Relaxed structures from a DFT study of an O vacancy near the interface of amorphous HfO2 on monolayer WS2

They can include metastable forms and reference structures, such as a clean host or a free molecule. Learned potentials proposed many of the starting structures, and made any amorphous part.

A periodic cell (H8Hf46O95S32W16, charge +1, net moment 1 μB), relaxed in r2SCAN+rVV10:
197
Lattice="12.6808 0 0 0 10.9819 0 0 0 19.6542" pbc="T T T"
S 7.691 1.372 1.45
S 1.405 1.35 1.54
S 6.135 4.096 1.528
S 9.338 4.074 1.518
S 12.506 4.076 1.534
S 1.414 6.83 1.528
S 7.73 6.849 1.499
S 10.92 6.817 1.483
S 3.004 9.601 1.536
S 6.152 9.608 1.546
S 9.349 9.616 1.525
S 12.538 9.584 1.495
S 10.908 1.336 1.563
S 4.552 1.358 1.552
S 2.977 4.09 1.57
S 4.547 6.865 1.564
W 10.968 8.645 3.044
W 2.972 0.44 3.117
W 12.524 0.396 3.091
W 6.174 0.464 3.101
W 9.211 0.495 3.076
W 1.395 3.172 3.126
W 4.567 3.185 3.118
W 7.731 3.166 3.072
W 10.912 3.185 3.105
W 2.984 5.923 3.118
W 6.159 5.935 3.084
W 9.318 5.925 3.055
W 12.495 5.919 3.08
W 1.416 8.663 3.083
W 4.578 8.692 3.113
W 7.741 8.675 3.07
S 6.172 4.11 4.65
S 9.314 4.106 4.645
S 10.892 6.833 4.612
S 7.755 6.854 4.628
S 12.518 9.549 4.628
S 9.352 9.581 4.582
S 1.375 1.332 4.674
S 10.867 1.323 4.655
S 4.572 1.351 4.678
S 7.708 1.393 4.706
S 2.992 4.098 4.694
S 12.487 4.109 4.666
S 1.396 6.839 4.662
S 4.588 6.848 4.661
S 2.986 9.58 4.67
S 6.181 9.597 4.67
H 8.807 10.168 6.685
H 11.324 7.322 6.863
H 9.045 3.463 7.162
H 6.253 5.513 7.173
O 11.912 10.615 7.339
O 2.509 1.976 7.365
O 12.038 2.547 7.423
O 12.12 7.438 7.404
O 9.121 10.719 7.414
Hf 10.721 1.142 7.475
O 6.717 6.267 7.548
O 3.66 6.552 7.646
O 1.599 4.713 7.67
O 5.304 3.709 7.834
O 1.815 9.575 7.86
O 4.26 9.961 7.933
O 8.935 2.947 7.983
Hf 2.706 0.32 8.347
Hf 3.596 4.657 8.314
O 11.013 4.958 8.334
Hf 1.016 2.853 8.416
Hf 12.568 9.18 8.448
O 7.613 8.854 8.496
Hf 0.098 5.779 8.596
Hf 3.239 8.136 8.631
O 6.855 0.808 8.687
Hf 6.791 2.83 8.737
Hf 6.006 9.982 8.824
O 1.331 7.414 9.111
O 0.94 1.03 9.31
Hf 7.215 6.885 9.3
O 10.366 0.693 9.4
O 9.177 6.469 9.426
Hf 9.139 9.95 9.391
O 5.296 8.003 9.519
O 10.721 8.813 9.473
Hf 9.635 4.44 9.615
O 7.47 4.608 9.634
O 2.909 3.225 9.655
O 0.511 4.201 9.955
O 3.726 5.549 10.178
O 3.143 0.205 10.294
O 0.5 9.641 10.369
O 5.87 2.637 10.508
O 12.146 6.521 10.453
O 11.01 3.181 10.632
O 5.805 10.492 10.71
O 8.371 2.607 10.841
O 3.079 8.31 10.751
O 8.452 8.514 10.887
Hf 10.195 7.332 11.036
O 8.594 10.977 11.14
O 6.49 6.272 11.201
Hf 0.875 7.86 11.214
Hf 1.092 0.521 11.257
Hf 10.148 1.545 11.268
Hf 4.595 6.98 11.349
O 10.225 5.334 11.443
Hf 6.845 1.106 11.529
Hf 2.918 4.026 11.501
Hf 6.8 4.211 11.651
Hf 12.156 4.659 11.69
Hf 4.027 10.221 11.833
O 1.484 5.492 11.966
O 11.943 0.759 12.128
O 1.758 2.306 12.124
O 11.65 8.257 12.149
O 4.851 4.295 12.333
O 5.21 8.646 12.504
O 2.116 10.324 12.532
O 4.816 0.75 12.802
Hf 8.195 9.318 12.775
O 9.272 7.425 13.04
O 6.836 2.524 13.079
O 8.203 4.706 13.063
O 1.527 7.942 13.057
O 9.721 1.74 13.243
O 3.734 6.586 13.165
O 7.201 10.955 13.282
O 12.293 3.595 13.406
O 9.923 9.885 13.429
O 2.75 4.073 13.71
O 12.183 6.181 13.679
Hf 1.763 6.118 14.033
Hf 11.119 0.423 14.122
Hf 11.046 7.985 14.098
Hf 1.318 2.627 14.196
O 6.003 5.983 14.218
Hf 8.518 3.059 14.339
Hf 8.04 6.326 14.435
Hf 5.01 7.788 14.373
O 7.159 8.347 14.41
Hf 1.588 9.498 14.423
Hf 5.905 0.935 14.53
Hf 4.613 4.509 14.506
O 12.224 9.668 14.516
O 1.739 0.59 14.699
O 3.541 9.14 14.861
O 4.716 2.501 15.136
Hf 11.548 4.82 15.215
O 9.981 6.195 15.165
O 12.423 1.775 15.353
O 0.925 4.608 15.366
O 1.312 7.582 15.4
O 10.183 3.287 15.463
O 7.789 4.569 15.54
O 3.415 5.886 15.505
O 7.48 1.835 15.585
O 5.66 10.328 15.68
O 10.144 0.573 15.792
O 9.932 8.74 15.856
O 2.232 2.64 16.152
O 5.22 7.832 16.392
O 11.962 6.581 16.451
O 7.838 6.967 16.495
O 5.262 4.518 16.601
Hf 7.052 8.917 16.651
O 1.612 9.707 16.658
Hf 1.255 0.758 16.751
Hf 3.869 9.552 16.887
Hf 11.197 2.117 17.058
Hf 4.197 2.5 17.134
Hf 10.143 7.152 17.139
O 8.048 10.57 17.12
O 11.796 4.118 17.184
O 3.31 0.567 17.33
Hf 1.195 4.026 17.345
Hf 0.793 7.771 17.289
O 12.038 0.153 17.399
Hf 7.19 5.102 17.37
Hf 10.225 10.222 17.356
Hf 3.775 6.033 17.49
Hf 7.709 1.579 17.581
O 3.032 7.954 17.822
O 5.759 1.606 17.937
O 1.6 5.969 17.873
O 11.561 8.508 17.948
O 0.507 2.241 18.033
O 3.223 4.047 18.076
O 9.725 1.283 18.194
O 7.824 3.465 18.154
O 9.144 5.693 18.242
O 8.898 8.565 18.24
O 5.621 9.474 18.168
O 5.652 6.09 18.522
H 5.802 10.305 18.63
H 9.518 4.954 18.738
H 5.801 6.748 19.213
H 8.818 8.501 19.201

A periodic cell (H8Hf46O95S32W16, charge +2), relaxed in r2SCAN+rVV10:
197
Lattice="12.6808 0 0 0 10.9819 0 0 0 19.6542" pbc="T T T"
S 1.38 1.352 1.531
S 4.531 1.357 1.533
S 7.7 1.353 1.498
S 10.899 1.357 1.531
S 6.114 4.093 1.512
S 9.312 4.082 1.509
S 12.487 4.086 1.52
S 1.386 6.839 1.516
S 7.704 6.841 1.494
S 10.895 6.828 1.483
S 4.52 6.857 1.548
S 2.971 9.602 1.522
S 6.121 9.598 1.534
S 9.307 9.605 1.509
S 12.494 9.596 1.49
S 2.955 4.092 1.554
W 10.905 8.666 3.039
W 2.957 0.439 3.103
W 6.126 0.443 3.089
W 9.289 0.445 3.066
W 12.477 0.423 3.085
W 1.374 3.176 3.111
W 4.548 3.183 3.103
W 7.711 3.186 3.064
W 10.894 3.19 3.091
W 2.955 5.925 3.105
W 6.131 5.927 3.073
W 9.296 5.927 3.05
W 12.478 5.926 3.071
W 1.384 8.67 3.072
W 4.546 8.684 3.098
W 7.711 8.668 3.064
S 10.863 1.342 4.645
S 7.712 1.364 4.638
S 6.144 4.106 4.645
S 9.293 4.109 4.632
S 4.559 6.844 4.646
S 7.722 6.843 4.625
S 10.871 6.841 4.601
S 9.311 9.566 4.59
S 12.476 9.56 4.616
S 1.356 1.335 4.657
S 4.548 1.351 4.668
S 2.97 4.097 4.678
S 12.469 4.116 4.655
S 1.37 6.846 4.652
S 2.955 9.583 4.656
S 6.145 9.589 4.657
H 8.771 10.21 6.696
H 11.241 7.301 6.973
H 9.081 3.467 7.167
H 5.733 6.509 7.207
O 2.492 1.944 7.326
O 11.915 10.61 7.327
O 12.063 2.546 7.381
O 12.098 7.427 7.404
O 9.131 10.757 7.403
Hf 10.743 1.149 7.522
O 6.543 6.22 7.649
O 3.718 6.571 7.623
O 1.637 4.718 7.662
O 5.243 3.558 7.825
O 1.819 9.57 7.846
O 4.267 9.964 7.922
O 8.96 2.925 7.968
Hf 2.703 0.314 8.343
Hf 3.637 4.649 8.31
O 11.024 4.947 8.32
Hf 1.037 2.853 8.396
Hf 12.567 9.172 8.442
O 7.606 8.871 8.467
Hf 0.112 5.768 8.591
Hf 3.242 8.139 8.632
O 6.903 0.801 8.74
Hf 6.788 2.832 8.728
Hf 6.001 9.99 8.842
O 1.34 7.409 9.085
O 0.941 1.036 9.303
Hf 7.226 6.906 9.334
O 10.395 0.678 9.42
O 9.183 6.463 9.392
Hf 9.128 9.958 9.384
O 5.3 8.023 9.532
O 10.709 8.814 9.454
O 2.915 3.219 9.632
Hf 9.645 4.432 9.608
O 7.486 4.601 9.624
O 0.517 4.198 9.939
O 3.742 5.542 10.164
O 3.142 0.191 10.29
O 12.154 6.522 10.437
O 0.498 9.636 10.354
O 5.876 2.645 10.505
O 11.021 3.174 10.627
O 3.072 8.294 10.746
O 5.804 10.493 10.726
O 8.388 2.603 10.851
O 8.431 8.498 10.858
Hf 10.199 7.331 11.015
O 8.61 10.965 11.141
O 6.49 6.271 11.207
Hf 0.88 7.858 11.205
Hf 1.091 0.518 11.252
Hf 10.156 1.546 11.282
O 10.231 5.335 11.423
Hf 4.591 6.971 11.354
Hf 6.858 1.11 11.51
Hf 2.923 4.012 11.489
Hf 6.803 4.209 11.644
Hf 12.164 4.656 11.683
Hf 4.024 10.221 11.84
O 1.494 5.483 11.951
O 11.95 0.753 12.138
O 1.762 2.3 12.111
O 11.646 8.253 12.133
O 4.851 4.301 12.326
O 5.207 8.641 12.499
O 2.105 10.312 12.524
O 4.794 0.754 12.806
Hf 8.193 9.315 12.759
O 9.268 7.421 13.017
O 1.519 7.931 13.05
O 6.836 2.522 13.069
O 8.209 4.704 13.055
O 3.732 6.585 13.168
O 9.727 1.731 13.251
O 7.195 10.951 13.263
O 12.295 3.587 13.395
O 9.92 9.877 13.426
O 2.753 4.062 13.699
O 12.183 6.171 13.66
Hf 1.765 6.107 14.024
Hf 11.122 0.408 14.126
Hf 11.041 7.976 14.081
Hf 1.32 2.618 14.187
O 6.002 5.979 14.217
Hf 8.522 3.059 14.326
Hf 8.039 6.323 14.423
Hf 5.013 7.787 14.368
O 7.162 8.347 14.398
Hf 1.587 9.488 14.417
Hf 5.902 0.932 14.511
Hf 4.615 4.501 14.499
O 12.222 9.652 14.517
O 1.736 0.58 14.694
O 3.542 9.138 14.851
O 4.724 2.499 15.139
O 9.982 6.193 15.148
Hf 11.55 4.812 15.202
O 12.425 1.77 15.352
O 0.925 4.597 15.354
O 1.327 7.57 15.394
O 10.182 3.285 15.461
O 7.792 4.565 15.533
O 3.412 5.866 15.504
O 7.482 1.833 15.565
O 5.667 10.326 15.668
O 10.143 0.571 15.797
O 9.926 8.74 15.852
O 2.238 2.631 16.146
O 11.964 6.579 16.429
O 5.224 7.831 16.388
O 7.836 6.965 16.484
O 5.265 4.512 16.61
Hf 7.057 8.921 16.628
Hf 1.258 0.75 16.746
O 1.613 9.699 16.654
Hf 3.869 9.542 16.878
Hf 11.2 2.114 17.053
Hf 4.204 2.488 17.132
Hf 10.143 7.144 17.119
O 8.052 10.567 17.131
O 11.799 4.116 17.179
O 3.313 0.559 17.332
Hf 1.199 4.018 17.333
Hf 0.795 7.761 17.276
O 12.039 0.148 17.404
Hf 7.186 5.101 17.358
Hf 10.228 10.214 17.351
Hf 7.72 1.584 17.548
Hf 3.776 6.021 17.483
O 3.038 7.945 17.822
O 5.774 1.592 17.942
O 1.6 5.96 17.873
O 11.562 8.495 17.946
O 0.511 2.237 18.033
O 3.226 4.034 18.079
O 9.724 1.289 18.2
O 7.816 3.467 18.161
O 9.147 5.694 18.24
O 8.899 8.553 18.233
O 5.627 9.487 18.157
O 5.654 6.109 18.523
H 5.806 10.356 18.55
H 9.529 4.924 18.68
H 5.815 6.865 19.101
H 8.792 8.419 19.182

A periodic cell (H8Hf46O95S32W16), relaxed in r2SCAN+rVV10:
197
Lattice="12.6808 0 0 0 10.9819 0 0 0 19.6542" pbc="T T T"
S 7.68 1.372 1.312
S 1.401 1.369 1.532
S 6.149 4.108 1.532
S 9.32 4.09 1.519
S 12.494 4.089 1.532
S 1.406 6.842 1.524
S 10.915 6.835 1.47
S 7.727 6.883 1.485
S 2.995 9.615 1.527
S 6.141 9.645 1.543
S 12.538 9.599 1.489
S 9.349 9.661 1.519
S 10.892 1.345 1.567
S 4.556 1.372 1.551
S 2.975 4.104 1.564
S 4.542 6.882 1.551
W 9.305 5.968 3.046
W 10.971 8.661 3.035
W 2.961 0.446 3.11
W 12.527 0.406 3.086
W 6.243 0.529 3.086
W 9.128 0.573 3.06
W 7.733 3.073 3.06
W 1.389 3.189 3.122
W 4.566 3.202 3.11
W 10.903 3.198 3.103
W 2.983 5.938 3.112
W 12.485 5.933 3.076
W 6.167 5.977 3.073
W 1.413 8.677 3.077
W 4.557 8.705 3.104
W 7.738 8.704 3.054
S 10.849 1.327 4.648
S 6.19 4.122 4.625
S 9.287 4.12 4.632
S 7.751 6.895 4.62
S 10.883 6.855 4.612
S 9.345 9.635 4.552
S 12.515 9.563 4.622
S 1.371 1.349 4.672
S 4.582 1.363 4.659
S 2.995 4.113 4.688
S 12.475 4.123 4.662
S 1.391 6.85 4.654
S 4.588 6.864 4.656
S 2.98 9.593 4.665
S 6.176 9.635 4.65
S 7.706 1.411 4.807
H 8.834 10.138 6.663
H 11.394 7.33 6.782
H 9.022 3.454 7.145
H 6.266 5.569 7.052
Hf 10.699 1.145 7.437
O 2.508 1.983 7.379
O 12.02 2.546 7.449
O 12.137 7.445 7.399
O 11.914 10.63 7.35
O 9.13 10.678 7.411
O 6.711 6.255 7.557
O 1.598 4.709 7.676
O 3.663 6.541 7.663
O 5.294 3.671 7.852
O 1.817 9.577 7.868
O 4.263 9.964 7.944
O 8.934 2.955 7.981
Hf 3.598 4.641 8.315
O 11.015 4.966 8.334
Hf 2.709 0.324 8.351
Hf 1.006 2.852 8.42
Hf 12.564 9.187 8.441
O 7.611 8.842 8.507
Hf 0.1 5.784 8.59
Hf 3.238 8.136 8.63
O 6.893 0.792 8.733
Hf 6.799 2.818 8.738
Hf 6.012 9.976 8.829
O 1.336 7.41 9.118
O 0.944 1.028 9.315
Hf 7.212 6.872 9.296
O 10.337 0.709 9.383
O 9.174 6.465 9.426
Hf 9.136 9.953 9.388
O 5.299 7.997 9.52
O 10.723 8.817 9.477
Hf 9.64 4.439 9.606
O 7.474 4.595 9.639
O 2.903 3.222 9.666
O 0.505 4.204 9.954
O 3.737 5.535 10.186
O 3.147 0.205 10.301
O 0.501 9.641 10.369
O 5.875 2.626 10.515
O 12.146 6.523 10.45
O 11.009 3.181 10.633
O 3.082 8.308 10.748
O 5.804 10.48 10.718
O 8.371 2.601 10.854
O 8.453 8.509 10.893
Hf 10.195 7.332 11.035
O 6.49 6.261 11.203
Hf 0.874 7.862 11.212
O 8.598 10.968 11.153
Hf 1.096 0.519 11.259
Hf 10.146 1.542 11.261
Hf 4.599 6.98 11.344
O 10.225 5.334 11.44
Hf 6.847 1.095 11.533
Hf 2.926 4.024 11.508
Hf 6.809 4.198 11.658
Hf 12.156 4.66 11.687
Hf 4.031 10.221 11.842
O 1.485 5.487 11.966
O 11.943 0.756 12.121
O 1.762 2.301 12.128
O 11.651 8.253 12.151
O 4.859 4.271 12.343
O 5.207 8.64 12.508
O 2.116 10.318 12.533
O 4.824 0.74 12.816
Hf 8.197 9.309 12.78
O 9.275 7.416 13.043
O 6.844 2.507 13.091
O 8.207 4.69 13.072
O 1.532 7.938 13.055
O 9.723 1.733 13.243
O 3.735 6.573 13.154
O 7.202 10.943 13.293
O 12.295 3.595 13.403
O 9.927 9.875 13.432
O 2.749 4.071 13.714
O 12.183 6.179 13.677
Hf 1.766 6.115 14.032
Hf 11.12 0.419 14.118
Hf 11.046 7.98 14.104
Hf 1.317 2.625 14.195
O 6.005 5.973 14.212
Hf 8.513 3.037 14.365
Hf 8.041 6.315 14.436
Hf 5.008 7.774 14.375
O 7.157 8.335 14.409
Hf 1.592 9.493 14.425
Hf 4.616 4.501 14.506
O 12.228 9.662 14.514
Hf 5.922 0.93 14.552
O 1.738 0.587 14.695
O 3.546 9.139 14.861
O 4.715 2.494 15.133
Hf 11.549 4.818 15.213
O 9.981 6.187 15.169
O 12.422 1.774 15.348
O 0.926 4.611 15.366
O 1.314 7.58 15.398
O 10.189 3.283 15.46
O 7.787 4.562 15.543
O 3.423 5.895 15.497
O 7.481 1.823 15.624
O 5.662 10.324 15.701
O 10.149 0.565 15.786
O 9.93 8.73 15.855
O 2.225 2.64 16.149
O 11.961 6.587 16.442
O 5.221 7.822 16.387
O 7.842 6.957 16.495
O 5.261 4.515 16.592
Hf 1.254 0.757 16.748
Hf 7.057 8.906 16.666
O 1.614 9.706 16.654
Hf 3.877 9.555 16.891
Hf 11.196 2.114 17.056
Hf 4.191 2.508 17.132
Hf 10.143 7.148 17.146
O 8.051 10.564 17.112
O 11.794 4.12 17.18
O 3.308 0.565 17.323
Hf 1.191 4.028 17.346
Hf 0.794 7.774 17.288
O 12.043 0.148 17.388
Hf 7.195 5.094 17.376
Hf 10.225 10.222 17.357
Hf 3.779 6.038 17.488
Hf 7.694 1.555 17.66
O 3.031 7.955 17.814
O 5.736 1.63 17.943
O 1.597 5.973 17.865
O 11.561 8.508 17.944
O 0.502 2.24 18.025
O 7.852 3.456 18.132
O 3.217 4.057 18.067
O 9.739 1.265 18.188
O 9.14 5.694 18.247
O 8.897 8.563 18.24
O 5.627 9.42 18.176
O 5.652 6.074 18.515
H 9.503 4.985 18.796
H 5.817 10.152 18.78
H 8.824 8.528 19.205
H 5.786 6.66 19.272

A periodic cell (H8Hf46O95S32W16, charge +2), relaxed in r2SCAN+rVV10:
197
Lattice="12.6808 0 0 0 10.9819 0 0 0 19.6542" pbc="T T T"
S 1.405 1.402 1.54
S 4.554 1.408 1.543
S 7.722 1.401 1.506
S 10.922 1.406 1.537
S 6.137 4.143 1.525
S 9.336 4.127 1.517
S 12.51 4.133 1.529
S 1.411 6.886 1.523
S 7.725 6.89 1.499
S 10.919 6.875 1.488
S 6.143 9.649 1.544
S 12.519 9.645 1.494
S 2.996 9.652 1.531
S 9.33 9.655 1.509
S 2.979 4.142 1.565
S 4.544 6.908 1.558
W 10.927 8.715 3.041
W 2.98 0.488 3.112
W 6.149 0.493 3.099
W 9.313 0.492 3.071
W 12.5 0.471 3.091
W 1.397 3.225 3.121
W 4.57 3.231 3.114
W 7.737 3.233 3.072
W 10.917 3.236 3.099
W 2.981 5.976 3.116
W 6.153 5.98 3.083
W 9.319 5.975 3.054
W 12.501 5.973 3.078
W 1.407 8.718 3.077
W 4.569 8.732 3.109
W 7.737 8.719 3.068
S 7.738 1.411 4.646
S 6.17 4.157 4.65
S 9.317 4.158 4.641
S 7.749 6.896 4.627
S 10.893 6.891 4.604
S 9.337 9.615 4.596
S 12.498 9.607 4.619
S 1.377 1.383 4.664
S 4.571 1.399 4.678
S 10.885 1.386 4.653
S 2.992 4.147 4.689
S 12.49 4.163 4.664
S 1.392 6.896 4.659
S 4.582 6.894 4.663
S 2.976 9.631 4.665
S 6.172 9.638 4.665
H 8.688 10.245 6.747
H 11.246 7.302 6.963
H 9.072 3.448 7.192
H 6.245 5.496 7.223
O 2.506 1.945 7.346
O 11.896 10.582 7.331
O 12.052 2.527 7.4
O 12.095 7.415 7.412
O 9.11 10.752 7.448
Hf 10.738 1.125 7.542
O 6.739 6.263 7.535
O 3.655 6.546 7.623
O 1.592 4.699 7.659
O 5.302 3.733 7.81
O 1.808 9.556 7.851
O 4.247 9.924 7.92
O 8.94 2.909 7.994
Hf 2.705 0.296 8.342
Hf 3.588 4.66 8.309
O 11.003 4.933 8.336
Hf 1.027 2.834 8.41
O 6.752 0.82 8.544
O 7.62 8.854 8.495
Hf 12.57 9.156 8.456
Hf 0.088 5.755 8.602
Hf 3.236 8.118 8.632
Hf 6.764 2.821 8.719
Hf 5.998 9.978 8.804
O 1.322 7.397 9.103
O 0.937 1.011 9.304
Hf 7.219 6.876 9.302
O 10.413 0.644 9.443
O 9.179 6.452 9.436
Hf 9.15 9.916 9.415
O 5.296 7.984 9.515
O 10.727 8.778 9.479
O 2.911 3.211 9.639
Hf 9.628 4.42 9.629
O 7.47 4.593 9.63
O 0.511 4.178 9.95
O 3.715 5.544 10.167
O 3.144 0.188 10.286
O 0.501 9.623 10.373
O 5.876 2.613 10.498
O 12.146 6.495 10.46
O 11.013 3.155 10.632
O 5.818 10.504 10.687
O 3.078 8.294 10.751
O 8.375 2.593 10.861
O 8.458 8.497 10.894
Hf 10.198 7.304 11.05
O 8.585 10.969 11.133
O 6.493 6.258 11.197
Hf 0.875 7.838 11.216
Hf 1.093 0.503 11.258
Hf 10.15 1.53 11.291
Hf 4.596 6.962 11.348
Hf 2.916 4.006 11.493
O 10.226 5.306 11.452
Hf 6.845 1.1 11.556
Hf 6.801 4.2 11.646
Hf 12.161 4.634 11.693
Hf 4.036 10.206 11.818
O 1.488 5.472 11.963
O 11.952 0.744 12.147
O 1.758 2.292 12.118
O 11.653 8.238 12.154
O 4.849 4.29 12.318
O 5.219 8.634 12.494
O 2.13 10.313 12.531
O 4.831 0.731 12.795
Hf 8.199 9.301 12.784
O 9.275 7.408 13.047
O 6.824 2.522 13.091
O 8.201 4.693 13.063
O 1.527 7.926 13.056
O 3.736 6.578 13.168
O 9.723 1.719 13.259
O 7.213 10.943 13.296
O 12.292 3.572 13.41
O 9.929 9.869 13.432
O 2.756 4.051 13.705
O 12.186 6.158 13.674
Hf 1.769 6.099 14.031
Hf 11.127 0.4 14.136
Hf 11.055 7.962 14.103
Hf 1.322 2.609 14.196
O 6.002 5.967 14.22
Hf 8.521 3.049 14.338
Hf 8.039 6.309 14.437
Hf 5.014 7.777 14.368
O 7.162 8.333 14.411
Hf 1.597 9.482 14.42
Hf 5.902 0.918 14.534
Hf 4.618 4.487 14.503
O 12.229 9.644 14.531
O 1.74 0.573 14.701
O 3.549 9.13 14.86
O 4.717 2.483 15.145
Hf 11.552 4.798 15.21
O 9.98 6.172 15.166
O 12.427 1.759 15.364
O 0.928 4.587 15.363
O 1.335 7.564 15.399
O 10.182 3.27 15.472
O 7.79 4.551 15.545
O 3.416 5.852 15.506
O 7.482 1.819 15.577
O 5.667 10.314 15.688
O 10.146 0.557 15.807
O 9.925 8.726 15.863
O 2.238 2.62 16.156
O 11.966 6.581 16.424
O 5.223 7.815 16.39
O 7.835 6.949 16.496
O 5.265 4.497 16.613
Hf 7.058 8.903 16.643
O 1.618 9.69 16.66
Hf 1.258 0.741 16.755
Hf 3.872 9.531 16.887
Hf 11.201 2.103 17.064
Hf 4.202 2.479 17.141
Hf 10.145 7.131 17.13
O 8.051 10.552 17.142
O 11.799 4.109 17.187
O 3.315 0.549 17.341
Hf 1.199 4.008 17.342
Hf 0.798 7.754 17.281
O 12.04 0.136 17.415
Hf 7.185 5.086 17.37
Hf 10.229 10.202 17.364
Hf 3.776 6.012 17.485
Hf 7.72 1.57 17.561
O 3.039 7.934 17.829
O 5.773 1.584 17.948
O 1.599 5.952 17.876
O 0.509 2.228 18.041
O 11.564 8.483 17.956
O 3.225 4.027 18.086
O 9.726 1.274 18.21
O 7.82 3.453 18.171
O 8.9 8.54 18.245
O 5.629 9.456 18.172
O 9.145 5.684 18.252
O 5.65 6.092 18.53
H 5.812 10.314 18.585
H 9.525 4.917 18.698
H 5.808 6.841 19.119
H 8.787 8.389 19.191

A periodic cell (H8Hf46O95S32W16, charge +2), relaxed in r2SCAN+rVV10:
197
Lattice="12.6808 0 0 0 10.9819 0 0 0 19.6542" pbc="T T T"
S 11.361 6.795 1.433
S 0.3 9.565 1.436
S 9.769 9.568 1.448
S 1.873 1.339 1.494
S 5.006 1.35 1.536
S 8.141 1.34 1.477
S 11.361 1.331 1.45
S 0.286 4.064 1.469
S 6.569 4.091 1.526
S 9.758 4.062 1.463
S 1.875 6.815 1.496
S 8.145 6.82 1.496
S 3.458 9.584 1.516
S 6.584 9.581 1.529
S 3.446 4.087 1.553
S 4.998 6.858 1.598
W 0.267 0.408 3.02
W 9.761 0.416 2.998
W 8.178 3.169 3.046
W 11.357 3.163 3.023
W 0.266 5.899 3.025
W 9.763 5.903 3.014
W 11.379 8.64 2.979
W 1.859 8.65 3.045
W 3.428 0.422 3.092
W 6.596 0.427 3.087
W 1.845 3.159 3.077
W 5.016 3.169 3.116
W 3.419 5.911 3.115
W 6.6 5.911 3.104
W 5.017 8.68 3.118
W 8.189 8.652 3.05
S 9.817 9.553 4.543
S 1.814 1.321 4.632
S 8.212 1.342 4.609
S 11.331 1.315 4.555
S 0.241 4.081 4.605
S 9.779 4.083 4.591
S 1.809 6.831 4.631
S 8.215 6.828 4.624
S 11.346 6.812 4.551
S 0.26 9.559 4.557
S 5.013 1.333 4.667
S 3.411 4.078 4.677
S 6.623 4.077 4.662
S 5.015 6.833 4.669
S 3.408 9.573 4.657
S 6.633 9.578 4.66
H 11.471 8.329 6.695
H 8.486 10.073 6.737
H 8.931 3.446 7.112
H 5.587 6.329 7.174
O 12.208 7.997 7.222
O 12.101 10.709 7.196
O 11.659 2.574 7.262
O 9.121 10.544 7.282
Hf 10.656 0.947 7.388
O 3.531 6.361 7.432
O 2.139 2.833 7.589
O 6.451 6.296 7.609
O 5.032 3.577 7.824
O 8.737 2.942 7.92
O 4.681 0.601 7.984
O 1.091 5.042 8.027
O 2.442 9.557 8.001
Hf 3.3 4.529 8.216
Hf 12.333 6.301 8.408
Hf 0.507 9.554 8.356
O 11.082 4.798 8.492
O 7.422 8.986 8.458
Hf 6.626 2.782 8.643
Hf 0.297 3.174 8.558
Hf 3.007 1.374 8.744
Hf 3.164 7.77 8.749
Hf 5.812 10.23 8.849
O 7.226 0.743 9.098
O 1.129 7.608 9.1
O 10.37 0.605 9.324
O 0.903 1.23 9.251
Hf 7.076 7.053 9.264
O 5.063 8.294 9.257
O 8.98 6.337 9.371
Hf 9.03 9.917 9.364
O 10.497 8.647 9.457
O 7.303 4.464 9.591
Hf 9.463 4.304 9.663
O 3.286 3.018 9.859
O 3.387 5.686 9.979
O 0.367 9.734 10.338
O 2.976 0.217 10.392
O 11.099 3.103 10.448
O 12.054 6.475 10.419
O 5.848 2.566 10.462
O 0.773 3.847 10.458
O 8.499 2.635 10.834
O 8.231 8.447 10.842
O 5.623 10.611 10.766
O 2.923 8.158 10.897
O 6.226 6.287 11.006
Hf 10.024 7.285 10.973
Hf 1.021 0.532 11.245
Hf 10.204 1.492 11.214
O 8.718 10.891 11.201
Hf 0.697 7.912 11.251
Hf 6.985 1.089 11.358
O 10.113 5.24 11.397
Hf 2.565 3.937 11.522
Hf 4.322 6.724 11.548
Hf 6.564 4.214 11.553
Hf 12.074 4.673 11.742
Hf 3.851 10.077 11.824
O 1.358 5.624 12.025
O 11.472 8.221 12.114
O 11.884 0.739 12.18
O 4.62 4.558 12.191
O 1.771 2.16 12.271
O 5.098 8.5 12.422
O 1.887 10.206 12.509
Hf 8.082 9.294 12.744
O 6.658 2.475 12.931
O 7.957 4.72 12.97
O 9.129 7.384 12.992
O 4.338 0.457 13.098
O 1.274 7.906 13.124
O 6.993 10.917 13.121
O 9.622 1.71 13.182
O 12.201 3.538 13.375
O 3.567 6.615 13.429
O 9.781 9.836 13.488
O 2.598 4.068 13.681
O 11.998 6.119 13.686
Hf 10.976 0.4 14.141
Hf 1.575 6.093 14.102
Hf 10.886 7.965 14.084
Hf 1.207 2.562 14.243
Hf 8.362 3.034 14.217
O 5.841 6.052 14.231
Hf 5.709 0.86 14.427
Hf 7.897 6.301 14.398
Hf 4.968 7.938 14.4
O 7.1 8.348 14.411
Hf 1.427 9.462 14.45
Hf 4.437 4.584 14.541
O 12.066 9.634 14.536
O 1.59 0.525 14.749
O 3.365 9.08 14.914
O 4.619 2.526 15.083
Hf 11.378 4.767 15.238
O 9.834 6.181 15.154
O 12.282 1.738 15.366
O 7.375 1.78 15.438
O 10.008 3.252 15.412
O 0.745 4.532 15.38
O 7.634 4.527 15.462
O 1.138 7.547 15.465
O 3.128 5.681 15.65
O 5.569 10.183 15.566
O 10.004 0.547 15.818
O 9.813 8.707 15.88
O 2.117 2.593 16.163
O 5.078 7.777 16.436
O 11.808 6.493 16.515
O 7.7 6.923 16.484
O 5.127 4.498 16.593
Hf 6.926 8.88 16.676
O 1.471 9.652 16.738
Hf 1.14 0.7 16.788
Hf 3.708 9.47 16.925
Hf 11.07 2.059 17.067
Hf 4.089 2.46 17.077
Hf 9.994 7.109 17.135
O 7.931 10.523 17.111
O 11.64 4.044 17.201
O 3.207 0.52 17.324
Hf 7.064 5.051 17.317
Hf 0.638 7.706 17.349
O 11.907 0.106 17.425
Hf 7.634 1.553 17.412
Hf 1.06 3.98 17.359
Hf 10.101 10.172 17.382
Hf 3.627 5.951 17.553
O 5.69 1.538 17.81
O 2.892 7.882 17.887
O 1.435 5.901 17.966
O 11.41 8.459 17.986
O 0.388 2.194 18.054
O 7.722 3.414 18.087
O 3.099 3.96 18.107
O 9.594 1.235 18.208
O 9.007 5.644 18.238
O 5.487 9.536 18.155
O 8.733 8.52 18.262
O 5.546 5.985 18.531
H 5.651 10.447 18.457
H 9.397 4.866 18.656
H 5.702 6.639 19.225
H 8.62 8.329 19.2
